Relaxed structures from a DFT study of SiClI2 adsorbed on Si-terminated IrSi(011) (axes b < a < c)

They can include metastable forms and reference structures, such as a clean host or a free molecule. Learned potentials proposed many of the starting structures, and made any amorphous part.

A slab (ClI2Ir48Si49), relaxed in rev-vdW-DF2 with the first 48 atoms held:
100
Lattice="13.176 0 0 -5.5698 11.9409 0 0 0 22.5" pbc="T T F"
Si 6.923 2.416 6
Si -0.296 2.818 6
Si 2.237 5.401 6
Si 8.194 5.803 6
Si -2.449 8.386 6
Si 3.507 8.788 6
Si 6.04 11.371 6
Si -1.179 11.774 6
Ir 0.398 0.6 6.788
Ir 4.62 2.107 6.788
Ir 8.888 3.585 6.788
Ir -0.066 5.092 6.788
Ir 4.201 6.571 6.788
Ir 8.423 8.078 6.788
Ir -0.485 9.556 6.788
Ir 3.737 11.063 6.788
Ir 6.696 0.194 7.05
Ir 10.963 1.672 7.05
Ir 2.009 3.179 7.05
Ir 6.277 4.657 7.05
Ir -2.677 6.164 7.05
Ir 1.59 7.643 7.05
Ir 5.812 9.15 7.05
Ir -3.096 10.628 7.05
Si 2.703 0.961 7.837
Si 8.66 1.364 7.837
Si 11.193 3.947 7.837
Si 3.973 4.349 7.837
Si 6.506 6.932 7.837
Si -0.713 7.334 7.837
Si 1.82 9.917 7.837
Si 7.777 10.319 7.837
Si 12.434 0.724 8.916
Si 5.215 1.126 8.916
Si 7.747 3.709 8.916
Si 0.528 4.111 8.916
Si 3.061 6.694 8.916
Si 9.018 7.096 8.916
Si -1.625 9.68 8.916
Si 4.331 10.082 8.916
Ir 10.131 0.415 9.704
Ir 1.222 1.894 9.704
Ir 5.444 3.401 9.704
Ir 9.712 4.879 9.704
Ir 0.758 6.386 9.704
Ir 5.025 7.864 9.704
Ir -3.929 9.371 9.704
Ir 0.339 10.849 9.704
Ir 7.517 1.507 9.912
Ir -1.376 2.969 9.904
Ir 2.854 4.505 9.948
Ir 7.119 5.964 9.895
Ir -1.854 7.466 9.905
Ir 2.417 8.945 9.949
Ir 6.643 10.459 9.916
Ir -2.259 11.933 9.908
Si 9.508 2.652 10.735
Si -1.181 5.254 10.729
Si 4.83 5.649 10.712
Si 7.321 8.24 10.747
Si 0.107 8.632 10.722
Si 2.624 11.243 10.733
Si -4.55 11.61 10.739
Si 3.492 2.278 10.771
Si 0.137 2.137 11.888
Si 6.087 2.504 11.912
Si 8.583 5.121 11.874
Si 1.439 5.462 11.863
Si 3.922 8.093 11.859
Si -3.22 8.46 11.884
Si -0.771 11.092 11.88
Si 5.262 11.447 11.883
Ir 6.254 4.849 12.506
Ir 6.845 0.287 12.589
Ir 10.981 1.852 12.579
Ir 2.165 3.26 12.647
Ir -2.537 6.238 12.585
Ir 5.959 9.22 12.596
Ir -3.069 10.793 12.579
Ir 1.655 7.78 12.699
Ir 4.195 1.334 12.792
Ir 8.351 2.875 12.775
Ir -0.496 4.324 12.763
Ir 8.007 7.313 12.809
Ir -0.972 8.822 12.809
Ir 3.312 10.294 12.769
Ir 7.496 11.826 12.796
Ir 3.667 5.791 12.971
Si 9.103 0.636 13.392
Si 1.864 1.047 13.435
Si 10.331 4.032 13.409
Si 5.692 6.997 13.407
Si 8.223 9.593 13.409
Si 0.969 10.032 13.421
Si -0.325 6.588 13.504
Si 4.426 3.59 13.671
Si 2.529 6.899 14.667
I 4.92 3.251 16.097
I 0.477 5.993 16.081
Cl 3.481 8.004 16.147

A slab (ClI2Ir48Si49), relaxed in rev-vdW-DF2 with the first 48 atoms held:
100
Lattice="13.176 0 0 -5.5698 11.9409 0 0 0 22.5" pbc="T T F"
Si 6.923 2.416 6
Si -0.296 2.818 6
Si 2.237 5.401 6
Si 8.194 5.803 6
Si -2.449 8.386 6
Si 3.507 8.788 6
Si 6.04 11.371 6
Si -1.179 11.774 6
Ir 0.398 0.6 6.788
Ir 4.62 2.107 6.788
Ir 8.888 3.585 6.788
Ir -0.066 5.092 6.788
Ir 4.201 6.571 6.788
Ir 8.423 8.078 6.788
Ir -0.485 9.556 6.788
Ir 3.737 11.063 6.788
Ir 6.696 0.194 7.05
Ir 10.963 1.672 7.05
Ir 2.009 3.179 7.05
Ir 6.277 4.657 7.05
Ir -2.677 6.164 7.05
Ir 1.59 7.643 7.05
Ir 5.812 9.15 7.05
Ir -3.096 10.628 7.05
Si 2.703 0.961 7.837
Si 8.66 1.364 7.837
Si 11.193 3.947 7.837
Si 3.973 4.349 7.837
Si 6.506 6.932 7.837
Si -0.713 7.334 7.837
Si 1.82 9.917 7.837
Si 7.777 10.319 7.837
Si 12.434 0.724 8.916
Si 5.215 1.126 8.916
Si 7.747 3.709 8.916
Si 0.528 4.111 8.916
Si 3.061 6.694 8.916
Si 9.018 7.096 8.916
Si -1.625 9.68 8.916
Si 4.331 10.082 8.916
Ir 10.131 0.415 9.704
Ir 1.222 1.894 9.704
Ir 5.444 3.401 9.704
Ir 9.712 4.879 9.704
Ir 0.758 6.386 9.704
Ir 5.025 7.864 9.704
Ir -3.929 9.371 9.704
Ir 0.339 10.849 9.704
Ir 7.525 1.501 9.907
Ir 2.84 4.491 9.912
Ir 7.116 5.965 9.913
Ir -1.85 7.479 9.902
Ir 2.425 8.943 9.905
Ir 6.643 10.47 9.914
Ir -2.259 11.936 9.915
Ir -1.386 2.97 9.983
Si 9.492 2.654 10.749
Si -1.186 5.282 10.736
Si 4.821 5.638 10.743
Si 7.316 8.248 10.744
Si 2.629 11.229 10.735
Si -4.549 11.607 10.746
Si 3.517 2.276 10.752
Si 0.134 8.624 10.75
Si 0.132 2.161 11.873
Si 6.162 2.515 11.88
Si 8.627 5.148 11.884
Si 1.464 5.509 11.89
Si 3.926 8.127 11.88
Si -3.226 8.501 11.878
Si -0.771 11.115 11.886
Si 5.266 11.517 11.89
Ir 6.849 0.3 12.584
Ir 2.178 3.298 12.598
Ir 6.326 4.845 12.585
Ir -2.512 6.303 12.579
Ir 1.626 7.843 12.604
Ir 5.973 9.269 12.582
Ir -3.071 10.825 12.604
Ir 4.215 1.37 12.819
Ir 8.418 2.893 12.814
Ir -0.489 4.355 12.775
Ir 3.711 5.883 12.81
Ir 8.011 7.333 12.809
Ir -0.987 8.871 12.811
Ir 3.329 10.325 12.779
Ir 7.519 11.844 12.83
Ir 11.073 1.87 12.855
Si 1.892 1.08 13.407
Si 4.439 3.651 13.417
Si -0.261 6.625 13.416
Si 5.684 7.049 13.408
Si 8.228 9.608 13.426
Si 0.989 10.034 13.411
Si 9.052 0.647 13.48
Si 10.34 4.143 13.513
Si 11.431 1.749 15.097
I 9.791 0.078 16.224
Cl -0.008 1.568 16.232
I 10.411 3.965 16.242

A slab (ClI2Ir48Si49), relaxed in rev-vdW-DF2 with the first 48 atoms held:
100
Lattice="13.176 0 0 -5.5698 11.9409 0 0 0 22.5" pbc="T T F"
Si 6.923 2.416 6
Si -0.296 2.818 6
Si 2.237 5.401 6
Si 8.194 5.803 6
Si -2.449 8.386 6
Si 3.507 8.788 6
Si 6.04 11.371 6
Si -1.179 11.774 6
Ir 0.398 0.6 6.788
Ir 4.62 2.107 6.788
Ir 8.888 3.585 6.788
Ir -0.066 5.092 6.788
Ir 4.201 6.571 6.788
Ir 8.423 8.078 6.788
Ir -0.485 9.556 6.788
Ir 3.737 11.063 6.788
Ir 6.696 0.194 7.05
Ir 10.963 1.672 7.05
Ir 2.009 3.179 7.05
Ir 6.277 4.657 7.05
Ir -2.677 6.164 7.05
Ir 1.59 7.643 7.05
Ir 5.812 9.15 7.05
Ir -3.096 10.628 7.05
Si 2.703 0.961 7.837
Si 8.66 1.364 7.837
Si 11.193 3.947 7.837
Si 3.973 4.349 7.837
Si 6.506 6.932 7.837
Si -0.713 7.334 7.837
Si 1.82 9.917 7.837
Si 7.777 10.319 7.837
Si 12.434 0.724 8.916
Si 5.215 1.126 8.916
Si 7.747 3.709 8.916
Si 0.528 4.111 8.916
Si 3.061 6.694 8.916
Si 9.018 7.096 8.916
Si -1.625 9.68 8.916
Si 4.331 10.082 8.916
Ir 10.131 0.415 9.704
Ir 1.222 1.894 9.704
Ir 5.444 3.401 9.704
Ir 9.712 4.879 9.704
Ir 0.758 6.386 9.704
Ir 5.025 7.864 9.704
Ir -3.929 9.371 9.704
Ir 0.339 10.849 9.704
Ir 7.523 1.502 9.908
Ir -1.378 2.977 9.911
Ir 2.84 4.49 9.914
Ir 7.119 5.962 9.908
Ir 2.432 8.948 9.911
Ir 6.645 10.463 9.914
Ir -2.26 11.933 9.908
Ir -1.848 7.465 9.977
Si 3.513 2.272 10.743
Si 9.51 2.649 10.74
Si -1.166 5.246 10.749
Si 4.824 5.639 10.746
Si 7.309 8.248 10.732
Si 0.159 8.623 10.736
Si 2.632 11.232 10.751
Si -4.552 11.61 10.76
Si 0.116 2.16 11.887
Si 6.149 2.516 11.882
Si 8.648 5.15 11.883
Si 1.472 5.506 11.872
Si 3.937 8.134 11.882
Si -3.233 8.508 11.869
Si -0.754 11.123 11.886
Si 5.276 11.463 11.89
Ir 6.864 0.313 12.605
Ir 10.997 1.856 12.597
Ir 2.156 3.296 12.588
Ir 6.315 4.853 12.585
Ir 1.641 7.843 12.596
Ir 5.984 9.25 12.6
Ir -3.056 10.835 12.597
Ir 4.204 1.371 12.811
Ir 8.395 2.903 12.786
Ir -0.498 4.371 12.827
Ir 3.703 5.882 12.812
Ir -2.55 6.352 12.828
Ir 7.992 7.334 12.787
Ir -0.976 8.87 12.776
Ir 3.328 10.32 12.812
Ir 7.508 11.846 12.834
Si 9.119 0.659 13.418
Si 1.873 1.08 13.426
Si 4.427 3.65 13.407
Si -0.186 6.637 13.44
Si 5.673 7.043 13.427
Si 0.986 10.031 13.415
Si 10.372 4.011 13.492
Si 8.236 9.616 13.453
Si -2.795 6.714 15.068
I 9.517 4.566 16.239
Cl -0.941 6.898 16.155
I 9.057 8.617 16.188

A slab (ClI2Ir48Si49), relaxed in rev-vdW-DF2 with the first 48 atoms held:
100
Lattice="13.176 0 0 -5.5698 11.9409 0 0 0 22.5" pbc="T T F"
Si 6.923 2.416 6
Si -0.296 2.818 6
Si 2.237 5.401 6
Si 8.194 5.803 6
Si -2.449 8.386 6
Si 3.507 8.788 6
Si 6.04 11.371 6
Si -1.179 11.774 6
Ir 0.398 0.6 6.788
Ir 4.62 2.107 6.788
Ir 8.888 3.585 6.788
Ir -0.066 5.092 6.788
Ir 4.201 6.571 6.788
Ir 8.423 8.078 6.788
Ir -0.485 9.556 6.788
Ir 3.737 11.063 6.788
Ir 6.696 0.194 7.05
Ir 10.963 1.672 7.05
Ir 2.009 3.179 7.05
Ir 6.277 4.657 7.05
Ir -2.677 6.164 7.05
Ir 1.59 7.643 7.05
Ir 5.812 9.15 7.05
Ir -3.096 10.628 7.05
Si 2.703 0.961 7.837
Si 8.66 1.364 7.837
Si 11.193 3.947 7.837
Si 3.973 4.349 7.837
Si 6.506 6.932 7.837
Si -0.713 7.334 7.837
Si 1.82 9.917 7.837
Si 7.777 10.319 7.837
Si 12.434 0.724 8.916
Si 5.215 1.126 8.916
Si 7.747 3.709 8.916
Si 0.528 4.111 8.916
Si 3.061 6.694 8.916
Si 9.018 7.096 8.916
Si -1.625 9.68 8.916
Si 4.331 10.082 8.916
Ir 10.131 0.415 9.704
Ir 1.222 1.894 9.704
Ir 5.444 3.401 9.704
Ir 9.712 4.879 9.704
Ir 0.758 6.386 9.704
Ir 5.025 7.864 9.704
Ir -3.929 9.371 9.704
Ir 0.339 10.849 9.704
Ir -1.371 2.978 9.911
Ir 2.841 4.493 9.914
Ir 7.113 5.963 9.908
Ir -1.85 7.472 9.907
Ir 2.425 8.947 9.911
Ir 6.643 10.461 9.914
Ir -2.254 11.932 9.908
Ir 7.524 1.494 9.976
Si 3.506 2.278 10.732
Si 9.532 2.653 10.736
Si 7.316 8.242 10.742
Si 0.137 8.619 10.74
Si 2.638 11.216 10.748
Si -4.55 11.609 10.746
Si -1.171 5.261 10.751
Si 4.821 5.639 10.76
Si 0.133 2.163 11.882
Si 6.139 2.537 11.868
Si 8.619 5.152 11.886
Si 1.472 5.491 11.89
Si 3.918 8.129 11.886
Si -3.225 8.486 11.882
Si -0.726 11.12 11.883
Si 5.274 11.476 11.872
Ir 11.013 1.871 12.596
Ir 2.18 3.279 12.6
Ir 6.316 4.864 12.597
Ir -2.509 6.282 12.605
Ir 1.623 7.826 12.596
Ir 5.959 9.266 12.587
Ir -3.058 10.822 12.585
Ir 6.823 0.38 12.824
Ir 4.188 1.362 12.788
Ir 8.396 2.898 12.774
Ir -0.475 4.348 12.812
Ir 3.705 5.875 12.834
Ir 8.007 7.341 12.81
Ir -0.978 8.872 12.786
Ir 3.305 10.34 12.826
Ir 7.505 11.851 12.811
Si 9.186 0.666 13.442
Si 1.869 1.072 13.426
Si 10.358 4.06 13.415
Si -0.255 6.628 13.418
Si 5.676 7.05 13.425
Si 8.229 9.62 13.407
Si 4.432 3.645 13.452
Si 0.999 9.98 13.493
Si 6.58 0.742 15.063
Cl 8.441 0.921 16.142
I 5.259 2.634 16.198
I 0.161 10.525 16.235

A slab (ClI2Ir48Si49), relaxed in rev-vdW-DF2 with the first 48 atoms held:
100
Lattice="13.176 0 0 -5.5698 11.9409 0 0 0 22.5" pbc="T T F"
Si 6.923 2.416 6
Si -0.296 2.818 6
Si 2.237 5.401 6
Si 8.194 5.803 6
Si -2.449 8.386 6
Si 3.507 8.788 6
Si 6.04 11.371 6
Si -1.179 11.774 6
Ir 0.398 0.6 6.788
Ir 4.62 2.107 6.788
Ir 8.888 3.585 6.788
Ir -0.066 5.092 6.788
Ir 4.201 6.571 6.788
Ir 8.423 8.078 6.788
Ir -0.485 9.556 6.788
Ir 3.737 11.063 6.788
Ir 6.696 0.194 7.05
Ir 10.963 1.672 7.05
Ir 2.009 3.179 7.05
Ir 6.277 4.657 7.05
Ir -2.677 6.164 7.05
Ir 1.59 7.643 7.05
Ir 5.812 9.15 7.05
Ir -3.096 10.628 7.05
Si 2.703 0.961 7.837
Si 8.66 1.364 7.837
Si 11.193 3.947 7.837
Si 3.973 4.349 7.837
Si 6.506 6.932 7.837
Si -0.713 7.334 7.837
Si 1.82 9.917 7.837
Si 7.777 10.319 7.837
Si 12.434 0.724 8.916
Si 5.215 1.126 8.916
Si 7.747 3.709 8.916
Si 0.528 4.111 8.916
Si 3.061 6.694 8.916
Si 9.018 7.096 8.916
Si -1.625 9.68 8.916
Si 4.331 10.082 8.916
Ir 10.131 0.415 9.704
Ir 1.222 1.894 9.704
Ir 5.444 3.401 9.704
Ir 9.712 4.879 9.704
Ir 0.758 6.386 9.704
Ir 5.025 7.864 9.704
Ir -3.929 9.371 9.704
Ir 0.339 10.849 9.704
Ir 7.54 1.519 9.948
Ir -1.371 2.978 9.895
Ir 2.832 4.481 9.905
Ir 7.104 5.959 9.949
Ir -1.847 7.473 9.916
Ir 2.427 8.947 9.908
Ir 6.633 10.462 9.912
Ir -2.26 11.925 9.904
Si 3.506 2.269 10.727
Si 9.516 2.663 10.711
Si -1.169 5.255 10.745
Si 4.794 5.645 10.722
Si 7.31 8.257 10.732
Si 0.136 8.624 10.738
Si -4.552 11.607 10.733
Si 2.609 11.233 10.77
Si 0.091 2.132 11.874
Si 6.124 2.474 11.862
Si 8.607 5.103 11.858
Si 1.464 5.471 11.883
Si 3.913 8.104 11.88
Si -3.23 8.458 11.883
Si -0.748 11.089 11.887
Si 5.202 11.456 11.911
Ir 10.939 1.86 12.505
Ir 6.85 0.271 12.644
Ir 2.147 3.249 12.584
Ir -2.533 6.231 12.594
Ir 1.616 7.804 12.577
Ir 5.96 9.24 12.587
Ir -3.08 10.804 12.577
Ir 6.34 4.792 12.699
Ir 4.189 1.335 12.76
Ir -0.485 4.324 12.807
Ir 3.713 5.833 12.808
Ir 7.997 7.305 12.768
Ir -0.996 8.837 12.794
Ir 3.309 10.286 12.79
Ir 7.466 11.827 12.774
Ir 8.351 2.801 12.969
Si 1.84 1.043 13.408
Si 10.377 4.009 13.406
Si -0.269 6.605 13.408
Si 5.653 7.044 13.419
Si 8.218 9.588 13.391
Si 0.979 9.999 13.434
Si 4.359 3.599 13.504
Si 9.111 0.601 13.67
Si 7.215 3.907 14.666
I 9.606 0.263 16.095
I 5.162 2.999 16.078
Cl 8.18 4.999 16.15
